Relaxed structures: Si0.5Ge0.5/Si on Si(110)

Each layer is strained to the substrate's lattice, and an alloy is one quasirandom cell.

A superlattice of the two layers (Ge32Si96), relaxed in r2SCAN:
128
Lattice="7.682 0 0 0 10.864 0 0 0 31.1559" pbc="T T T"
Ge 0 0.059 0.993
Si 3.841 0.054 0.996
Ge 5.733 4.04 0.994
Ge 1.948 4.051 0.963
Ge 0 5.464 0.958
Si 3.841 5.459 0.965
Ge 1.949 9.495 0.998
Ge 5.733 9.507 0.968
Si 3.868 1.319 2.979
Si 7.655 1.375 2.978
Ge 1.936 2.703 2.994
Si 5.745 2.705 2.981
Ge 3.811 6.744 2.975
Ge 0.029 6.808 2.971
Si 1.94 8.185 2.991
Ge 5.742 8.184 3.005
Ge 0 0.014 4.94
Si 3.841 0.015 4.944
Si 5.732 4.038 4.907
Ge 0 5.386 4.932
Si 3.841 5.388 4.937
Si 1.95 9.521 4.909
Si 1.95 4.039 4.97
Si 5.731 9.521 4.973
Si 3.814 1.324 6.904
Si 0.027 1.374 6.901
Si 1.936 2.701 6.89
Ge 5.748 2.701 6.883
Ge 3.871 6.749 6.898
Ge 7.652 6.808 6.894
Ge 1.937 8.187 6.882
Si 5.743 8.185 6.888
Ge 0 0.068 8.892
Si 3.841 0.062 8.889
Ge 1.95 4.042 8.865
Ge 5.732 4.042 8.92
Ge 0 5.449 8.892
Si 3.841 5.442 8.889
Ge 1.951 9.517 8.92
Ge 5.731 9.517 8.864
Si 3.869 1.321 10.875
Si 7.655 1.376 10.882
Ge 1.936 2.701 10.902
Si 5.745 2.701 10.895
Ge 3.81 6.746 10.88
Ge 0.03 6.81 10.889
Si 1.94 8.186 10.896
Ge 5.743 8.186 10.902
Ge 0 0.015 12.842
Si 3.841 0.016 12.837
Si 5.734 4.036 12.818
Si 3.841 5.389 12.844
Si 1.948 9.518 12.814
Si 1.948 4.036 12.881
Ge 0 5.388 12.85
Si 5.734 9.518 12.878
Si 3.815 1.328 14.797
Si 0.027 1.354 14.823
Si 1.929 2.711 14.818
Ge 5.754 2.711 14.806
Ge 3.87 6.755 14.801
Ge 7.653 6.785 14.831
Ge 1.929 8.19 14.793
Si 5.752 8.19 14.806
Si 0.001 0.007 16.746
Si 3.84 0.007 16.743
Si 1.922 4.063 16.746
Si 5.759 9.516 16.74
Si 5.76 4.074 16.774
Si 0 5.414 16.779
Si 3.841 5.413 16.775
Si 1.923 9.527 16.768
Si -0.001 1.357 18.671
Si 3.842 1.361 18.666
Si 1.919 2.712 18.668
Si 5.763 2.711 18.681
Si 0.001 6.79 18.678
Si 3.84 6.794 18.672
Si 1.919 8.147 18.67
Si 5.763 8.148 18.658
Si 1.92 4.076 20.585
Si 5.762 4.077 20.593
Si 0 5.434 20.595
Si 3.841 5.434 20.59
Si 1.921 9.504 20.59
Si 5.761 9.504 20.581
Si 0 10.86 20.587
Si 3.841 10.861 20.583
Si 0 1.358 22.505
Si 3.841 1.357 22.505
Si 1.921 2.715 22.502
Si 5.761 2.715 22.509
Si 0 6.791 22.511
Si 3.841 6.79 22.511
Si 1.921 8.148 22.51
Si 5.761 8.148 22.504
Si 0 0 24.425
Si 3.841 0.001 24.429
Si 1.921 4.073 24.422
Si 5.761 4.072 24.428
Si 0 5.43 24.425
Si 3.841 5.43 24.429
Si 1.921 9.507 24.429
Si 5.761 9.508 24.422
Si 0 1.356 26.346
Si 1.92 2.715 26.341
Si 5.762 2.715 26.348
Si 0 6.789 26.341
Si 3.841 6.792 26.347
Si 1.92 8.147 26.347
Si 5.762 8.147 26.339
Si 3.841 1.359 26.352
Si 1.922 4.079 28.254
Si 5.76 4.078 28.264
Si 0 5.432 28.258
Si 3.841 5.431 28.264
Si 1.923 9.506 28.267
Si 5.759 9.507 28.256
Si 0 10.858 28.265
Si 3.841 10.859 28.27
Si 0.001 1.378 30.162
Si 3.84 1.353 30.19
Si 1.927 2.703 30.153
Si 5.755 2.706 30.168
Si 3.842 6.785 30.185
Si 7.681 6.812 30.155
Si 1.928 8.143 30.179
Si 5.754 8.141 30.164
